Relaxed structures: P63mc ZnO(11-20) on Immm CsS(011)

2 cells of ZnO(11-20) on 2 of CsS(011), with [0001] along [100]; the film is strained by +2.9% and −1.4% in the plane and −1.0% along its normal. The learned potential PET-MAD placed the film on the substrate, for up to three pairs of terminations. DFT then relaxed up to 6 Å on each side of the interface, with the rest of the substrate held and the rest of the film rigid, and the same atoms of each slab alone.

The interface (16 Cs, 56 O, 16 S and 56 Zn atoms), relaxed in r2SCAN+rVV10:
144
Lattice="5.1318 0 0 0 11.5195 0 0 0 56" pbc="T T F"
Cs 5.128 2.55 6.908
Cs 2.562 8.31 6.908
S 2.559 0.301 7.41
S 5.125 6.061 7.41
S 2.559 1.634 9.057
S 5.125 7.394 9.057
Cs 2.559 5.11 9.559
Cs 5.125 10.87 9.559
Cs 2.566 1.47 12.554
Cs 0 7.229 12.554
S 2.566 4.945 13.074
S 0 10.705 13.074
S 0 0.525 14.698
S 2.566 6.285 14.698
Cs 0 4.001 15.218
Cs 2.566 9.761 15.218
Cs 0 0.376 18.209
Cs 2.566 6.135 18.209
S 0 3.851 18.729
S 2.566 9.611 18.729
S 0 5.191 20.353
S 2.566 10.951 20.353
Cs 2.566 2.907 20.872
Cs 0 8.667 20.872
Cs 3.508 10.917 23.691
Cs 4.715 5.078 23.852
S 0.978 8.517 24.262
S 2.029 2.697 24.382
S 1.097 10.001 25.77
S 2.07 4.147 25.93
Cs 3.507 7.71 26.405
Cs 4.654 1.713 26.485
Zn 1.236 4.09 28.19
Zn 0.967 9.857 28.188
O 1.626 0.179 28.318
O 4.468 3.904 28.42
O 1.852 5.928 28.377
O 4.202 9.694 28.405
Zn 3.635 5.508 28.783
Zn 3.392 11.315 28.776
O 1.753 3.029 29.847
O 1.659 8.825 29.798
Zn 1.097 1.167 29.897
Zn 3.719 2.946 29.934
Zn 1.149 6.915 29.874
O 4.253 1.07 29.954
O 4.308 6.865 29.979
Zn 3.639 8.702 29.959
O 1.691 0.141 31.509
Zn 1.141 4.017 31.452
O 4.289 4.006 31.525
O 1.721 5.91 31.516
Zn 1.096 9.77 31.451
O 4.248 9.76 31.529
Zn 3.668 0.116 31.603
Zn 3.694 5.879 31.603
Zn 1.126 1.144 33.111
O 4.278 1.153 33.133
O 1.701 3.03 33.088
Zn 3.679 3.03 33.117
Zn 1.128 6.902 33.109
O 4.282 6.916 33.141
O 1.688 8.793 33.08
Zn 3.667 8.784 33.128
O 1.703 0.136 34.709
Zn 3.682 0.147 34.708
Zn 1.117 4.011 34.709
O 4.27 4.022 34.708
O 1.703 5.896 34.709
Zn 3.682 5.906 34.708
Zn 1.117 9.771 34.709
O 4.27 9.781 34.708
Zn 1.117 1.131 36.308
O 4.27 1.142 36.308
O 1.703 3.016 36.309
Zn 3.682 3.026 36.308
Zn 1.117 6.891 36.308
O 4.27 6.902 36.308
O 1.703 8.776 36.309
Zn 3.682 8.786 36.308
O 1.703 0.136 37.908
Zn 3.682 0.147 37.908
Zn 1.117 4.011 37.908
O 4.27 4.022 37.907
O 1.703 5.896 37.908
Zn 3.682 5.906 37.908
Zn 1.117 9.771 37.908
O 4.27 9.781 37.907
Zn 1.117 1.131 39.508
O 4.27 1.142 39.507
O 1.703 3.016 39.508
Zn 3.682 3.026 39.507
Zn 1.117 6.891 39.508
O 4.27 6.902 39.507
O 1.703 8.776 39.508
Zn 3.682 8.786 39.507
O 1.703 0.136 41.108
Zn 3.682 0.147 41.107
Zn 1.117 4.011 41.107
O 4.27 4.022 41.107
O 1.703 5.896 41.108
Zn 3.682 5.906 41.107
Zn 1.117 9.771 41.107
O 4.27 9.781 41.107
Zn 1.117 1.131 42.707
O 4.27 1.142 42.706
O 1.703 3.016 42.707
Zn 3.682 3.026 42.707
Zn 1.117 6.891 42.707
O 4.27 6.902 42.706
O 1.703 8.776 42.707
Zn 3.682 8.786 42.707
O 1.703 0.136 44.307
Zn 3.682 0.147 44.306
Zn 1.117 4.011 44.307
O 4.27 4.022 44.306
O 1.703 5.896 44.307
Zn 3.682 5.906 44.306
Zn 1.117 9.771 44.307
O 4.27 9.781 44.306
Zn 1.108 1.148 45.876
O 4.26 1.129 45.91
O 1.694 3.031 45.911
Zn 3.674 3.01 45.876
Zn 1.108 6.908 45.876
O 4.26 6.889 45.91
O 1.694 8.79 45.911
Zn 3.674 8.77 45.876
O 1.707 0.16 47.494
O 4.272 4.004 47.492
Zn 1.114 4.051 47.549
O 1.707 5.919 47.494
Zn 1.114 9.81 47.549
O 4.272 9.764 47.492
Zn 3.68 0.112 47.55
Zn 3.68 5.872 47.55
Zn 0.992 1.357 48.839
Zn 3.555 2.809 48.84
Zn 0.992 7.116 48.839
Zn 3.555 8.569 48.84
O 4.292 1.111 49.089
O 1.725 3.057 49.09
O 4.292 6.871 49.089
O 1.725 8.817 49.09

The strained slab of P63mc ZnO(11-20) alone (56 O and 56 Zn atoms), relaxed in r2SCAN+rVV10:
112
Lattice="5.1318 0 0 0 11.5195 0 0 0 34.56" pbc="T T F"
O 1.748 0.17 6.901
O 4.313 3.983 6.902
O 1.745 5.93 6.901
O 4.314 9.742 6.903
Zn 1.013 4.23 7.153
Zn 3.575 5.681 7.152
Zn 1.013 9.988 7.153
Zn 3.577 11.441 7.152
Zn 1.134 1.163 8.441
Zn 3.7 2.986 8.439
Zn 1.134 6.923 8.442
Zn 3.7 8.745 8.439
O 4.291 1.119 8.5
O 1.727 3.032 8.498
O 4.291 6.879 8.5
O 1.726 8.792 8.498
O 1.714 0.143 10.077
Zn 3.694 0.126 10.117
Zn 1.128 4.02 10.117
O 4.279 4.005 10.078
O 1.713 5.902 10.078
Zn 3.694 5.886 10.117
Zn 1.128 9.779 10.117
O 4.279 9.765 10.078
Zn 1.134 1.126 11.678
O 4.285 1.139 11.69
O 1.72 3.006 11.689
Zn 3.7 3.018 11.677
Zn 1.135 6.885 11.678
O 4.286 6.899 11.689
O 1.72 8.766 11.689
Zn 3.7 8.777 11.677
O 1.716 0.129 13.277
Zn 3.695 0.139 13.277
Zn 1.129 4.004 13.277
O 4.282 4.014 13.276
O 1.716 5.889 13.277
Zn 3.695 5.899 13.277
Zn 1.129 9.763 13.277
O 4.282 9.774 13.276
Zn 1.129 1.124 14.877
O 4.282 1.134 14.876
O 1.716 3.009 14.877
Zn 3.695 3.019 14.876
Zn 1.129 6.883 14.877
O 4.282 6.894 14.876
O 1.716 8.768 14.877
Zn 3.695 8.779 14.876
O 1.716 0.129 16.477
Zn 3.695 0.139 16.476
Zn 1.129 4.004 16.476
O 4.282 4.014 16.476
O 1.716 5.889 16.477
Zn 3.695 5.899 16.476
Zn 1.129 9.763 16.476
O 4.282 9.774 16.476
Zn 1.129 1.124 18.076
O 4.282 1.134 18.075
O 1.716 3.009 18.076
Zn 3.695 3.019 18.076
Zn 1.129 6.883 18.076
O 4.282 6.894 18.075
O 1.716 8.768 18.076
Zn 3.695 8.779 18.076
O 1.716 0.129 19.676
Zn 3.695 0.139 19.675
Zn 1.129 4.004 19.676
O 4.282 4.014 19.675
O 1.716 5.889 19.676
Zn 3.695 5.899 19.675
Zn 1.129 9.763 19.676
O 4.282 9.774 19.675
Zn 1.129 1.124 21.275
O 4.282 1.134 21.275
O 1.716 3.009 21.276
Zn 3.695 3.019 21.275
Zn 1.129 6.883 21.275
O 4.282 6.894 21.275
O 1.716 8.768 21.276
Zn 3.695 8.779 21.275
O 1.716 0.129 22.875
Zn 3.695 0.139 22.875
Zn 1.129 4.004 22.875
O 4.282 4.014 22.874
O 1.716 5.889 22.875
Zn 3.695 5.899 22.875
Zn 1.129 9.763 22.875
O 4.282 9.774 22.874
Zn 1.12 1.141 24.444
Zn 3.687 3.003 24.445
Zn 1.12 6.901 24.444
Zn 3.687 8.763 24.445
O 4.272 1.122 24.478
O 1.706 3.023 24.479
O 4.272 6.882 24.478
O 1.706 8.783 24.479
Zn 3.693 0.105 26.119
O 1.719 0.152 26.062
Zn 1.127 4.043 26.117
O 4.285 3.997 26.061
O 1.719 5.912 26.062
Zn 3.693 5.864 26.119
Zn 1.127 9.803 26.117
O 4.285 9.757 26.061
Zn 1.004 1.349 27.407
Zn 3.567 2.801 27.408
Zn 1.004 7.109 27.407
Zn 3.567 8.561 27.408
O 4.304 1.104 27.657
O 1.737 3.05 27.659
O 4.304 6.863 27.657
O 1.737 8.809 27.659
